Relaxed structures: Ca2LaAgF8

In Ca2LaAgF8, one Ca atom in 4 was replaced by Sr or Y. All runs used one cell of 24 atoms, in which the atoms and the lattice relaxed.

Ca2LaAgF8 (I4/mmm), relaxed in SG4 (VASP):
{"group": "I4/mmm", "cell": {"a": 5.572, "c": 11.27}, "sites": [["Ag", "2a", 0, 0, 0], ["Ca", "4d", 0, 0.5, 0.25], ["F", "16m", 0.2408, 0.2408, 0.3687], ["La", "2b", 0, 0, 0.5]]}

Sr substituting for Ca in Ca2LaAgF8 (I4/mmm), 1 in 4, relaxed in r2SCAN (our DFT code):
{"group": "C222", "cell": {"a": 7.963, "b": 11.343, "c": 7.963}, "sites": [["Ag", "4k", 0.25, 0.25, 0.7501], ["Ca", "2a", 0, 0, 0], ["Ca", "2b", 0, 0.5, 0], ["Ca", "2d", 0, 0, 0.5], ["F", "8l", 0.0085, 0.1183, 0.2472], ["F", "8l", 0.0088, 0.3787, 0.2403], ["F", "8l", 0.2412, 0.122, 0.4886], ["F", "8l", 0.2489, 0.1175, 0.006], ["La", "4k", 0.25, 0.25, 0.2436], ["Sr", "2c", 0, 0.5, 0.5]]}

Sr substituting for Ca in Ca2LaAgF8 (I4/mmm), 1 in 4, relaxed in PBEsol (our DFT code):
{"group": "C222", "cell": {"a": 7.929, "b": 11.275, "c": 7.928}, "sites": [["Ag", "4k", 0.25, 0.25, 0.7502], ["Ca", "2a", 0, 0, 0], ["Ca", "2b", 0, 0.5, 0], ["Ca", "2d", 0, 0, 0.5], ["F", "8l", 0.0089, 0.1186, 0.2472], ["F", "8l", 0.0093, 0.3786, 0.2406], ["F", "8l", 0.2415, 0.1221, 0.4881], ["F", "8l", 0.2489, 0.1178, 0.0065], ["La", "4k", 0.25, 0.25, 0.2437], ["Sr", "2c", 0, 0.5, 0.5]]}

Sr substituting for Ca in Ca2LaAgF8 (I4/mmm), 1 in 4, relaxed in SG4 (VASP):
{"group": "C222", "cell": {"a": 7.966, "b": 11.301, "c": 7.965}, "sites": [["Ag", "4k", 0.25, 0.25, 0.7502], ["Ca", "2a", 0, 0, 0], ["Ca", "2b", 0, 0.5, 0], ["Ca", "2d", 0, 0, 0.5], ["F", "8l", 0.0097, 0.1189, 0.2471], ["F", "8l", 0.0102, 0.3783, 0.2406], ["F", "8l", 0.2415, 0.1225, 0.4873], ["F", "8l", 0.2489, 0.1182, 0.0072], ["La", "4k", 0.25, 0.25, 0.2437], ["Sr", "2c", 0, 0.5, 0.5]]}

Y substituting for Ca in Ca2LaAgF8 (I4/mmm), 1 in 4, spin-polarized, relaxed in r2SCAN (our DFT code):
{"group": "C222", "cell": {"a": 7.88, "b": 11.558, "c": 7.887}, "sites": [["Ag", "4k", 0.25, 0.25, 0.757], ["Ca", "2a", 0, 0, 0], ["Ca", "2b", 0, 0.5, 0], ["Ca", "2d", 0, 0, 0.5], ["F", "8l", 0.0108, 0.3887, 0.2596], ["F", "8l", 0.0151, 0.1157, 0.2546], ["F", "8l", 0.2399, 0.3879, 0.4904], ["F", "8l", 0.2464, 0.3855, 0.0165], ["La", "4k", 0.25, 0.25, 0.2478], ["Y", "2c", 0, 0.5, 0.5]]}

Y substituting for Ca in Ca2LaAgF8 (I4/mmm), 1 in 4, spin-polarized, relaxed in PBEsol (our DFT code):
{"group": "C222", "cell": {"a": 7.862, "b": 11.454, "c": 7.869}, "sites": [["Ag", "4k", 0.25, 0.25, 0.7584], ["Ca", "2a", 0, 0, 0], ["Ca", "2b", 0, 0.5, 0], ["Ca", "2d", 0, 0, 0.5], ["F", "8l", 0.0114, 0.3882, 0.26], ["F", "8l", 0.016, 0.1162, 0.255], ["F", "8l", 0.2395, 0.3873, 0.4903], ["F", "8l", 0.2464, 0.3852, 0.018], ["La", "4k", 0.25, 0.25, 0.2487], ["Y", "2c", 0, 0.5, 0.5]]}
